Relaxed structures: P63/m Nb3Te4(10-10) on Fm-3m Cu(111)

2 cells of Nb3Te4(10-10) on 15 of Cu(111), with [0001] along [10-1]; the film is strained by +3.8% and +1.7% in the plane and −2.6% along its normal. The learned potential PET-MAD placed the film on the substrate, for up to three pairs of terminations. DFT then relaxed up to 6 Å on each side of the interface, with the rest of the substrate held and the rest of the film rigid, and the same atoms of each slab alone.

The interface (90 Cu, 24 Nb and 32 Te atoms), relaxed in r2SCAN+rVV10:
146
Lattice="-7.5718 0 0 3.7859 -10.929 0 0 0 43.2" pbc="T T F"
Cu -2.523 -10.205 7.304
Cu 0.001 -10.205 7.304
Cu 2.524 -10.205 7.304
Cu -3.785 -8.019 7.304
Cu -1.261 -8.019 7.304
Cu 1.262 -8.019 7.304
Cu -5.047 -5.834 7.304
Cu -2.523 -5.834 7.304
Cu 0.001 -5.834 7.304
Cu -3.785 -3.648 7.304
Cu -1.261 -3.648 7.304
Cu 1.262 -3.648 7.304
Cu -5.047 -1.462 7.304
Cu -2.523 -1.462 7.304
Cu 0.001 -1.462 7.304
Cu -3.786 -9.477 9.332
Cu -1.262 -9.477 9.332
Cu 1.262 -9.477 9.332
Cu -2.524 -7.291 9.332
Cu 0 -7.291 9.332
Cu 2.524 -7.291 9.332
Cu -3.786 -5.106 9.332
Cu -1.262 -5.106 9.332
Cu 1.262 -5.106 9.332
Cu -5.048 -2.92 9.332
Cu -2.524 -2.92 9.332
Cu 0 -2.92 9.332
Cu -6.31 -0.734 9.332
Cu -3.786 -0.734 9.332
Cu -1.262 -0.734 9.332
Cu -3.781 -10.927 11.364
Cu -1.257 -10.927 11.364
Cu 1.267 -10.927 11.364
Cu -2.519 -8.741 11.364
Cu 0.005 -8.741 11.364
Cu 2.529 -8.741 11.364
Cu -3.781 -6.555 11.364
Cu -1.257 -6.555 11.364
Cu 1.267 -6.555 11.364
Cu -5.043 -4.369 11.364
Cu -2.519 -4.369 11.364
Cu 0.005 -4.369 11.364
Cu -6.305 -2.184 11.364
Cu -3.781 -2.184 11.364
Cu -1.257 -2.184 11.364
Cu -2.522 -10.224 13.399
Cu -0.013 -10.227 13.38
Cu 2.546 -10.228 13.377
Cu -3.782 -8.022 13.411
Cu -1.263 -8.022 13.408
Cu 1.266 -8.018 13.388
Cu -5.046 -5.827 13.42
Cu -2.52 -5.838 13.405
Cu 0.007 -5.826 13.416
Cu 1.265 -3.652 13.43
Cu -3.779 -3.649 13.424
Cu -1.262 -3.647 13.419
Cu -5.042 -1.474 13.442
Cu -2.521 -1.462 13.439
Cu 0.003 -1.474 13.438
Cu 1.277 -9.537 15.322
Cu -3.754 -9.512 15.412
Cu -1.269 -9.513 15.41
Cu 0.028 -7.292 15.433
Cu 2.523 -7.291 15.446
Cu -2.511 -7.308 15.471
Cu -3.764 -5.128 15.473
Cu -1.254 -5.125 15.463
Cu 1.278 -5.142 15.533
Cu -5.032 -2.954 15.502
Cu 0.013 -2.952 15.498
Cu -2.51 -2.926 15.488
Cu -6.297 -0.759 15.498
Cu -3.776 -0.738 15.51
Cu -1.244 -0.739 15.508
Cu 0.058 -8.852 17.292
Cu 2.499 -8.855 17.306
Cu -2.511 -8.79 17.543
Cu -3.776 -6.626 17.506
Cu -1.236 -6.622 17.486
Cu -5.019 -4.388 17.547
Cu -2.501 -4.365 17.485
Cu 0.018 -4.38 17.534
Cu -6.287 -2.2 17.523
Cu -3.767 -2.193 17.529
Cu -1.238 -2.191 17.527
Cu -7.551 -0.016 17.567
Cu -5.032 -0.017 17.563
Cu -2.506 -0.044 17.594
Cu 1.276 -6.707 17.713
Nb -4.352 -8.353 19.622
Nb -0.676 -8.341 19.6
Te -0.621 -5.518 19.839
Te -4.407 -5.548 19.869
Te -2.508 -9.915 20.94
Te 1.263 -9.869 20.898
Nb -2.473 -7.055 21.348
Nb 1.235 -7.043 21.314
Te -2.508 -4.457 22.868
Te 1.27 -4.46 22.867
Te -4.41 -7.781 23.423
Te -0.616 -7.788 23.448
Te -4.406 -1.137 23.412
Te -0.624 -1.134 23.41
Nb -2.512 -10.039 23.894
Nb 1.272 -10.039 23.887
Nb -4.405 -3.889 24.841
Nb -0.619 -3.889 24.841
Nb -2.513 -6.191 25.037
Nb 1.273 -6.191 25.037
Nb -4.406 -0.049 25.975
Nb -0.62 -0.049 25.975
Te -2.513 -8.939 26.446
Te 1.273 -8.939 26.446
Te -6.299 -2.286 26.413
Te -2.513 -2.286 26.413
Te -4.405 -5.598 27.014
Te -0.619 -5.598 27.014
Nb -4.406 -2.976 28.513
Nb -0.62 -2.976 28.513
Te -4.405 -0.231 28.921
Te -0.62 -0.231 28.921
Te -2.513 -4.383 30.022
Te 1.272 -4.383 30.022
Nb -6.298 -1.637 30.431
Nb -2.512 -1.637 30.431
Te -2.511 -9.996 32.018
Te 1.275 -9.996 32.018
Te -4.409 -6.723 32.299
Te -0.623 -6.723 32.299
Te -4.404 -2.446 32.52
Te -0.618 -2.446 32.52
Nb -2.515 -4.693 32.907
Nb 1.271 -4.693 32.907
Nb -0.62 -9.35 33.976
Nb 3.166 -9.35 33.976
Nb -6.298 -0.902 34.071
Nb -2.512 -0.902 34.071
Nb -4.404 -5.811 34.85
Nb -0.618 -5.811 34.85
Te -2.511 -3.842 35.58
Te 1.275 -3.842 35.58
Te -2.511 -7.86 35.686
Te 1.275 -7.86 35.686
Te -4.402 -0.297 36.005
Te -0.617 -0.297 36.005

The strained slab of P63/m Nb3Te4(10-10) alone (24 Nb and 32 Te atoms), relaxed in r2SCAN+rVV10:
56
Lattice="-7.5718 0 0 3.7859 -10.929 0 0 0 30.24" pbc="T T F"
Nb -4.408 -8.325 6.9
Nb -0.623 -8.325 6.9
Te -4.408 -5.661 6.932
Te -0.622 -5.661 6.932
Te -2.516 -9.912 8.139
Te 1.27 -9.912 8.139
Nb -2.514 -7.081 8.536
Nb 1.272 -7.081 8.536
Te -2.517 -4.49 10.116
Te 1.268 -4.49 10.116
Te -4.41 -7.811 10.694
Te -0.624 -7.811 10.694
Te -4.411 -1.159 10.669
Te -0.625 -1.159 10.669
Nb -2.515 -10.066 11.15
Nb 1.27 -10.066 11.15
Nb -4.409 -3.917 12.098
Nb -0.623 -3.917 12.098
Nb -2.517 -6.218 12.294
Nb 1.269 -6.218 12.294
Nb -4.41 -0.077 13.232
Nb -0.624 -0.077 13.232
Te -2.517 -8.967 13.703
Te 1.269 -8.967 13.703
Te -6.303 -2.314 13.67
Te -2.517 -2.314 13.67
Te -4.409 -5.626 14.271
Te -0.623 -5.626 14.271
Nb -4.41 -3.003 15.77
Nb -0.624 -3.003 15.77
Te -4.409 -0.259 16.178
Te -0.623 -0.259 16.178
Te -2.517 -4.41 17.279
Te 1.269 -4.41 17.279
Nb -6.302 -1.665 17.688
Nb -2.516 -1.665 17.688
Te -2.515 -10.024 19.275
Te 1.271 -10.024 19.275
Te -4.413 -6.751 19.556
Te -0.627 -6.751 19.556
Te -4.408 -2.474 19.777
Te -0.622 -2.474 19.777
Nb -2.519 -4.721 20.164
Nb 1.267 -4.721 20.164
Nb -0.624 -9.378 21.233
Nb 3.162 -9.378 21.233
Nb -6.302 -0.93 21.328
Nb -2.516 -0.93 21.328
Nb -4.408 -5.838 22.107
Nb -0.622 -5.838 22.107
Te -2.515 -3.869 22.837
Te 1.271 -3.869 22.837
Te -2.515 -7.888 22.943
Te 1.271 -7.888 22.943
Te -4.406 -0.325 23.262
Te -0.621 -0.325 23.262

The interface (90 Cu, 24 Nb and 32 Te atoms), relaxed in r2SCAN+rVV10:
146
Lattice="-7.5718 0 0 3.7859 -10.929 0 0 0 43.2" pbc="T T F"
Cu -2.523 -10.205 7.381
Cu 0.001 -10.205 7.381
Cu 2.524 -10.205 7.381
Cu -3.785 -8.019 7.381
Cu -1.261 -8.019 7.381
Cu 1.262 -8.019 7.381
Cu -5.047 -5.834 7.381
Cu -2.523 -5.834 7.381
Cu 0.001 -5.834 7.381
Cu -3.785 -3.648 7.381
Cu -1.261 -3.648 7.381
Cu 1.262 -3.648 7.381
Cu -5.047 -1.462 7.381
Cu -2.523 -1.462 7.381
Cu 0.001 -1.462 7.381
Cu -3.786 -9.477 9.409
Cu -1.262 -9.477 9.409
Cu 1.262 -9.477 9.409
Cu -2.524 -7.291 9.409
Cu 0 -7.291 9.409
Cu 2.524 -7.291 9.409
Cu -3.786 -5.106 9.409
Cu -1.262 -5.106 9.409
Cu 1.262 -5.106 9.409
Cu -5.048 -2.92 9.409
Cu -2.524 -2.92 9.409
Cu 0 -2.92 9.409
Cu -6.31 -0.734 9.409
Cu -3.786 -0.734 9.409
Cu -1.262 -0.734 9.409
Cu -3.781 -10.927 11.441
Cu -1.257 -10.927 11.441
Cu 1.267 -10.927 11.441
Cu -2.519 -8.741 11.441
Cu 0.005 -8.741 11.441
Cu 2.529 -8.741 11.441
Cu -3.781 -6.555 11.441
Cu -1.257 -6.555 11.441
Cu 1.267 -6.555 11.441
Cu -5.043 -4.369 11.441
Cu -2.519 -4.369 11.441
Cu 0.005 -4.369 11.441
Cu -6.305 -2.184 11.441
Cu -3.781 -2.184 11.441
Cu -1.257 -2.184 11.441
Cu -2.522 -10.207 13.514
Cu 0.021 -10.204 13.518
Cu 2.526 -10.197 13.527
Cu -3.772 -8.038 13.501
Cu -1.258 -8.033 13.501
Cu 1.266 -8.039 13.498
Cu -5.04 -5.858 13.458
Cu 0.001 -5.853 13.466
Cu -2.519 -5.849 13.475
Cu -6.302 -3.65 13.479
Cu -3.778 -3.647 13.479
Cu -1.26 -3.643 13.479
Cu -5.039 -1.458 13.503
Cu -2.519 -1.452 13.489
Cu 0.01 -1.456 13.489
Cu -5.025 -7.342 15.535
Cu 0.021 -7.335 15.54
Cu 1.286 -5.154 15.47
Cu -3.786 -5.145 15.489
Cu -1.241 -5.139 15.488
Cu -5.028 -2.931 15.533
Cu -2.513 -2.9 15.529
Cu 0.018 -2.919 15.513
Cu -3.754 -9.495 15.621
Cu -1.237 -9.498 15.593
Cu 1.289 -9.492 15.635
Cu -2.503 -7.331 15.55
Cu -6.295 -0.747 15.578
Cu -3.756 -0.737 15.582
Cu -1.241 -0.73 15.559
Cu -2.514 -4.402 17.433
Cu 0.015 -4.417 17.444
Cu -3.764 -6.6 17.538
Cu -1.231 -6.589 17.535
Cu 1.3 -6.602 17.524
Cu -5.034 -4.418 17.498
Cu -6.288 -2.233 17.589
Cu -3.791 -2.203 17.615
Cu -1.23 -2.202 17.561
Cu -5.041 -0.022 17.65
Cu -2.487 -8.781 17.683
Cu 0.069 -8.797 17.681
Cu 2.565 -8.808 17.725
Cu -7.523 -0.011 17.677
Cu -2.502 -0.02 17.683
Te 1.023 -4.262 19.771
Te -0.931 -7.783 19.934
Te -2.776 -4.306 19.874
Te -4.692 -7.518 20.01
Te -0.927 -1.024 19.96
Te -4.664 -0.945 20.032
Nb -2.986 -9.729 20.452
Nb 1.151 -9.701 20.472
Nb -4.723 -4.844 21.734
Nb -0.837 -4.803 21.736
Nb -6.57 -2.435 21.821
Nb -2.786 -2.434 21.841
Nb -0.89 -8.708 22.57
Nb 2.889 -8.687 22.575
Te -2.798 -10.687 23.047
Te 1.01 -10.688 23.066
Te -2.77 -6.463 23.102
Te 0.989 -6.492 23.117
Te -4.684 -3.024 23.798
Te -0.894 -3.003 23.807
Nb -4.675 -5.759 25.165
Nb -0.889 -5.759 25.165
Te -0.889 -8.504 25.573
Te 2.897 -8.504 25.573
Te -2.782 -4.352 26.674
Te 1.003 -4.352 26.674
Nb -2.781 -7.097 27.083
Nb 1.005 -7.097 27.083
Te -2.781 -9.716 28.581
Te 1.005 -9.716 28.581
Te -4.676 -2.128 29.146
Te -0.89 -2.128 29.146
Te -4.675 -6.406 29.182
Te -0.889 -6.406 29.182
Nb -2.783 -4.164 29.62
Nb 1.003 -4.164 29.62
Nb -0.888 -10.31 30.559
Nb 2.898 -10.31 30.559
Nb -2.782 -8.009 30.755
Nb 1.004 -8.009 30.755
Nb -4.677 -3.211 31.697
Nb -0.891 -3.211 31.697
Te -6.565 -0.976 32.133
Te -2.78 -0.976 32.133
Te -2.782 -5.231 32.187
Te 1.003 -5.231 32.187
Te -0.89 -8.57 32.727
Te 2.896 -8.57 32.727
Nb -4.671 -0.271 34.251
Nb -0.885 -0.271 34.251
Te -4.673 -3.136 34.718
Te -0.887 -3.136 34.718
Te -2.781 -9.735 35.847
Te 1.005 -9.735 35.847
Nb -6.565 -1.466 35.875
Nb -2.779 -1.466 35.875

The strained slab of P63/m Nb3Te4(10-10) alone (24 Nb and 32 Te atoms), relaxed in r2SCAN+rVV10:
56
Lattice="-7.5718 0 0 3.7859 -10.929 0 0 0 30.24" pbc="T T F"
Te -2.758 -4.36 7.02
Te 1.024 -4.364 7.013
Te -4.654 -0.975 7.202
Te -0.867 -7.963 7.401
Te -0.865 -1.072 7.405
Te -4.653 -7.943 7.456
Nb -2.765 -9.924 8.149
Nb 1.033 -9.926 8.147
Nb -0.864 -5.229 8.917
Nb -4.659 -5.067 8.951
Nb -6.264 -2.454 9.01
Nb -3.043 -2.445 9.011
Nb 2.923 -8.892 10.106
Nb -0.863 -8.803 10.08
Te -2.766 -6.591 10.49
Te 1.037 -6.597 10.492
Te -2.713 -10.861 10.711
Te 0.984 -10.862 10.712
Te -0.864 -3.236 10.78
Te -4.65 -3.281 11.05
Nb -4.65 -5.746 12.564
Nb -0.864 -5.746 12.564
Te -0.863 -8.491 12.973
Te 2.922 -8.491 12.973
Te -2.757 -4.339 14.073
Te 1.029 -4.339 14.073
Nb -2.756 -7.084 14.482
Nb 1.03 -7.084 14.482
Te -2.756 -9.703 15.981
Te 1.03 -9.703 15.981
Te -4.65 -2.115 16.545
Te -0.865 -2.115 16.545
Te -4.65 -6.393 16.581
Te -0.864 -6.393 16.581
Nb -2.757 -4.151 17.02
Nb 1.028 -4.151 17.02
Nb -0.863 -10.297 17.959
Nb 2.923 -10.297 17.959
Nb -2.757 -7.996 18.154
Nb 1.029 -7.996 18.154
Nb -4.652 -3.198 19.096
Nb -0.866 -3.198 19.096
Te -6.54 -0.963 19.532
Te -2.754 -0.963 19.532
Te -2.757 -5.218 19.586
Te 1.029 -5.218 19.586
Te -0.865 -8.557 20.127
Te 2.921 -8.557 20.127
Nb -4.646 -0.258 21.65
Nb -0.86 -0.258 21.65
Te -4.648 -3.123 22.118
Te -0.862 -3.123 22.118
Te -2.755 -9.722 23.246
Te 1.03 -9.722 23.246
Nb -6.54 -1.453 23.274
Nb -2.754 -1.453 23.274
